Relaxed structures from a DFT study of cyclo[C(CHCH)CHCHCHCH] adsorbed on Ir(111)

They can include metastable forms and reference structures, such as a clean host or a free molecule. Learned potentials proposed many of the starting structures, and made any amorphous part.

A slab (C7H6Ir96), relaxed in rev-vdW-DF2 with the first 64 atoms held:
109
Lattice="10.9144 0 0 -5.4572 9.4522 0 0 0 27.5" pbc="T T F"
Ir 1.364 0.788 6
Ir 4.093 0.788 6
Ir 6.822 0.788 6
Ir 9.55 0.788 6
Ir 0 3.151 6
Ir 2.729 3.151 6
Ir 5.457 3.151 6
Ir 8.186 3.151 6
Ir -1.364 5.514 6
Ir 1.364 5.514 6
Ir 4.093 5.514 6
Ir 6.822 5.514 6
Ir -2.729 7.877 6
Ir 0 7.877 6
Ir 2.729 7.877 6
Ir 5.457 7.877 6
Ir 0 0 8.228
Ir 2.729 0 8.228
Ir 5.457 0 8.228
Ir 8.186 0 8.228
Ir -1.364 2.363 8.228
Ir 1.364 2.363 8.228
Ir 4.093 2.363 8.228
Ir 6.822 2.363 8.228
Ir -2.729 4.726 8.228
Ir 0 4.726 8.228
Ir 2.729 4.726 8.228
Ir 5.457 4.726 8.228
Ir -4.093 7.089 8.228
Ir -1.364 7.089 8.228
Ir 1.364 7.089 8.228
Ir 4.093 7.089 8.228
Ir 0 1.575 10.456
Ir 2.729 1.575 10.456
Ir 5.457 1.575 10.456
Ir 8.186 1.575 10.456
Ir -1.364 3.938 10.456
Ir 1.364 3.938 10.456
Ir 4.093 3.938 10.456
Ir 6.822 3.938 10.456
Ir -2.729 6.301 10.456
Ir 0 6.301 10.456
Ir 2.729 6.301 10.456
Ir 5.457 6.301 10.456
Ir -4.093 8.665 10.456
Ir -1.364 8.665 10.456
Ir 1.364 8.665 10.456
Ir 4.093 8.665 10.456
Ir 1.364 0.788 12.684
Ir 4.093 0.788 12.684
Ir 6.822 0.788 12.684
Ir 9.55 0.788 12.684
Ir 0 3.151 12.684
Ir 2.729 3.151 12.684
Ir 5.457 3.151 12.684
Ir 8.186 3.151 12.684
Ir -1.364 5.514 12.684
Ir 1.364 5.514 12.684
Ir 4.093 5.514 12.684
Ir 6.822 5.514 12.684
Ir -2.729 7.877 12.684
Ir 0 7.877 12.684
Ir 2.729 7.877 12.684
Ir 5.457 7.877 12.684
Ir 0.013 0.007 14.902
Ir -1.356 2.381 14.895
Ir 1.37 2.378 14.911
Ir 4.091 2.352 14.891
Ir 6.824 2.362 14.893
Ir -2.708 4.721 14.935
Ir 0.006 4.727 14.92
Ir 2.718 4.716 14.897
Ir 5.46 4.72 14.902
Ir -4.074 7.078 14.901
Ir -1.365 7.081 14.912
Ir 1.345 7.074 14.906
Ir 4.09 7.077 14.89
Ir -2.707 9.438 14.924
Ir -0.016 9.434 14.914
Ir 2.722 9.447 14.892
Ir 1.419 8.685 17.049
Ir 0 1.516 17.065
Ir 2.759 1.572 17.086
Ir 5.462 1.587 17.075
Ir 8.181 1.561 17.066
Ir 4.088 3.929 17.079
Ir 6.798 3.909 17.082
Ir -2.771 6.303 17.119
Ir 0.048 6.336 17.133
Ir 2.766 6.289 17.064
Ir 5.447 6.29 17.072
Ir 4.099 8.645 17.073
Ir -4.121 8.672 17.058
Ir -1.388 3.892 17.194
Ir 1.399 3.932 17.213
Ir -1.355 8.681 17.303
C 0.181 3.583 18.79
C -0.997 5.846 19.173
C -2.309 6.551 19.181
C 0.068 6.817 19.236
H 0.297 2.624 19.328
C -0.925 4.386 19.255
C -1.988 8.002 19.313
C -0.562 8.166 19.325
H 1.043 6.602 19.675
H -3.118 6.13 19.791
H -2.684 8.706 19.769
H -0.046 9.011 19.782
H -1.619 3.928 19.973

A slab (C7H6Ir96), relaxed in rev-vdW-DF2 with the first 64 atoms held:
109
Lattice="10.9144 0 0 -5.4572 9.4522 0 0 0 27.5" pbc="T T F"
Ir 1.364 0.788 6
Ir 4.093 0.788 6
Ir 6.822 0.788 6
Ir 9.55 0.788 6
Ir 0 3.151 6
Ir 2.729 3.151 6
Ir 5.457 3.151 6
Ir 8.186 3.151 6
Ir -1.364 5.514 6
Ir 1.364 5.514 6
Ir 4.093 5.514 6
Ir 6.822 5.514 6
Ir -2.729 7.877 6
Ir 0 7.877 6
Ir 2.729 7.877 6
Ir 5.457 7.877 6
Ir 0 0 8.228
Ir 2.729 0 8.228
Ir 5.457 0 8.228
Ir 8.186 0 8.228
Ir -1.364 2.363 8.228
Ir 1.364 2.363 8.228
Ir 4.093 2.363 8.228
Ir 6.822 2.363 8.228
Ir -2.729 4.726 8.228
Ir 0 4.726 8.228
Ir 2.729 4.726 8.228
Ir 5.457 4.726 8.228
Ir -4.093 7.089 8.228
Ir -1.364 7.089 8.228
Ir 1.364 7.089 8.228
Ir 4.093 7.089 8.228
Ir 0 1.575 10.456
Ir 2.729 1.575 10.456
Ir 5.457 1.575 10.456
Ir 8.186 1.575 10.456
Ir -1.364 3.938 10.456
Ir 1.364 3.938 10.456
Ir 4.093 3.938 10.456
Ir 6.822 3.938 10.456
Ir -2.729 6.301 10.456
Ir 0 6.301 10.456
Ir 2.729 6.301 10.456
Ir 5.457 6.301 10.456
Ir -4.093 8.665 10.456
Ir -1.364 8.665 10.456
Ir 1.364 8.665 10.456
Ir 4.093 8.665 10.456
Ir 1.364 0.788 12.684
Ir 4.093 0.788 12.684
Ir 6.822 0.788 12.684
Ir 9.55 0.788 12.684
Ir 0 3.151 12.684
Ir 2.729 3.151 12.684
Ir 5.457 3.151 12.684
Ir 8.186 3.151 12.684
Ir -1.364 5.514 12.684
Ir 1.364 5.514 12.684
Ir 4.093 5.514 12.684
Ir 6.822 5.514 12.684
Ir -2.729 7.877 12.684
Ir 0 7.877 12.684
Ir 2.729 7.877 12.684
Ir 5.457 7.877 12.684
Ir 0.008 0.003 14.888
Ir 2.76 0 14.933
Ir 4.087 2.35 14.897
Ir 6.804 2.337 14.924
Ir -1.359 2.356 14.898
Ir 1.378 2.358 14.91
Ir -2.716 4.718 14.886
Ir 2.728 4.72 14.897
Ir 5.461 4.714 14.888
Ir 0.009 4.751 14.927
Ir -4.083 7.09 14.889
Ir -1.348 7.095 14.911
Ir 1.354 7.089 14.909
Ir 4.091 7.088 14.888
Ir 0.01 9.446 14.925
Ir 2.721 9.443 14.901
Ir 0.016 1.563 17.078
Ir 8.216 1.573 17.075
Ir -1.363 3.909 17.071
Ir 1.378 3.919 17.078
Ir 6.843 3.934 17.069
Ir 4.105 3.98 17.064
Ir -2.766 6.256 17.052
Ir 2.778 6.279 17.059
Ir 5.472 6.299 17.073
Ir 1.425 8.643 17.113
Ir -4.121 8.652 17.065
Ir 4.115 8.658 17.069
Ir 2.709 1.554 17.214
Ir 5.498 1.626 17.215
Ir -1.399 8.609 17.151
Ir 0.004 6.245 17.295
C 3.93 1.863 18.801
C -1.423 8.062 19.245
C 0.953 8.358 19.166
C -0.37 9.043 19.158
C 5.018 1.051 19.267
H 3.811 2.815 19.346
C -0.772 6.721 19.32
C 0.651 6.906 19.299
H 1.359 6.207 19.744
H -2.398 8.262 19.692
H -1.27 5.866 19.776
H 1.751 8.79 19.781
H 5.702 1.492 20.005

A slab (C7H6Ir96), relaxed in rev-vdW-DF2 with the first 64 atoms held:
109
Lattice="10.9144 0 0 -5.4572 9.4522 0 0 0 27.5" pbc="T T F"
Ir 1.364 0.788 6
Ir 4.093 0.788 6
Ir 6.822 0.788 6
Ir 9.55 0.788 6
Ir 0 3.151 6
Ir 2.729 3.151 6
Ir 5.457 3.151 6
Ir 8.186 3.151 6
Ir -1.364 5.514 6
Ir 1.364 5.514 6
Ir 4.093 5.514 6
Ir 6.822 5.514 6
Ir -2.729 7.877 6
Ir 0 7.877 6
Ir 2.729 7.877 6
Ir 5.457 7.877 6
Ir 0 0 8.228
Ir 2.729 0 8.228
Ir 5.457 0 8.228
Ir 8.186 0 8.228
Ir -1.364 2.363 8.228
Ir 1.364 2.363 8.228
Ir 4.093 2.363 8.228
Ir 6.822 2.363 8.228
Ir -2.729 4.726 8.228
Ir 0 4.726 8.228
Ir 2.729 4.726 8.228
Ir 5.457 4.726 8.228
Ir -4.093 7.089 8.228
Ir -1.364 7.089 8.228
Ir 1.364 7.089 8.228
Ir 4.093 7.089 8.228
Ir 0 1.575 10.456
Ir 2.729 1.575 10.456
Ir 5.457 1.575 10.456
Ir 8.186 1.575 10.456
Ir -1.364 3.938 10.456
Ir 1.364 3.938 10.456
Ir 4.093 3.938 10.456
Ir 6.822 3.938 10.456
Ir -2.729 6.301 10.456
Ir 0 6.301 10.456
Ir 2.729 6.301 10.456
Ir 5.457 6.301 10.456
Ir -4.093 8.665 10.456
Ir -1.364 8.665 10.456
Ir 1.364 8.665 10.456
Ir 4.093 8.665 10.456
Ir 1.364 0.788 12.684
Ir 4.093 0.788 12.684
Ir 6.822 0.788 12.684
Ir 9.55 0.788 12.684
Ir 0 3.151 12.684
Ir 2.729 3.151 12.684
Ir 5.457 3.151 12.684
Ir 8.186 3.151 12.684
Ir -1.364 5.514 12.684
Ir 1.364 5.514 12.684
Ir 4.093 5.514 12.684
Ir 6.822 5.514 12.684
Ir -2.729 7.877 12.684
Ir 0 7.877 12.684
Ir 2.729 7.877 12.684
Ir 5.457 7.877 12.684
Ir 4.085 2.343 14.911
Ir -1.356 2.375 14.894
Ir 1.378 2.354 14.912
Ir 6.816 2.36 14.899
Ir 0 4.736 14.905
Ir 2.73 4.717 14.891
Ir 5.465 4.72 14.894
Ir -2.723 4.751 14.922
Ir -4.069 7.086 14.91
Ir -1.362 7.086 14.924
Ir 1.352 7.08 14.902
Ir 4.096 7.083 14.897
Ir -5.44 9.445 14.893
Ir -2.716 9.447 14.921
Ir -0.022 9.436 14.918
Ir 2.718 9.444 14.89
Ir -4.133 8.668 17.048
Ir -0.011 1.567 17.069
Ir 5.488 1.589 17.074
Ir 8.203 1.565 17.074
Ir -1.353 3.892 17.058
Ir 1.382 3.936 17.072
Ir 4.104 3.937 17.073
Ir 6.815 3.919 17.077
Ir 2.753 6.29 17.074
Ir 5.44 6.28 17.074
Ir 1.414 8.676 17.055
Ir 4.098 8.658 17.071
Ir 2.736 1.585 17.204
Ir 0.048 6.271 17.153
Ir -1.328 8.667 17.227
Ir -2.742 6.271 17.268
C 2.594 1.331 19.209
C -0.476 6.598 19.193
C -0.67 8.079 19.238
C -1.854 6.027 19.277
C -2.815 7.094 19.308
C -2.081 8.401 19.281
H 0.096 8.745 19.641
H -2.038 5.032 19.687
H -3.81 7.019 19.749
H 2.227 2.192 19.78
H 0.296 6.163 19.837
C 2.817 0.179 19.877
H 2.588 0.12 20.952
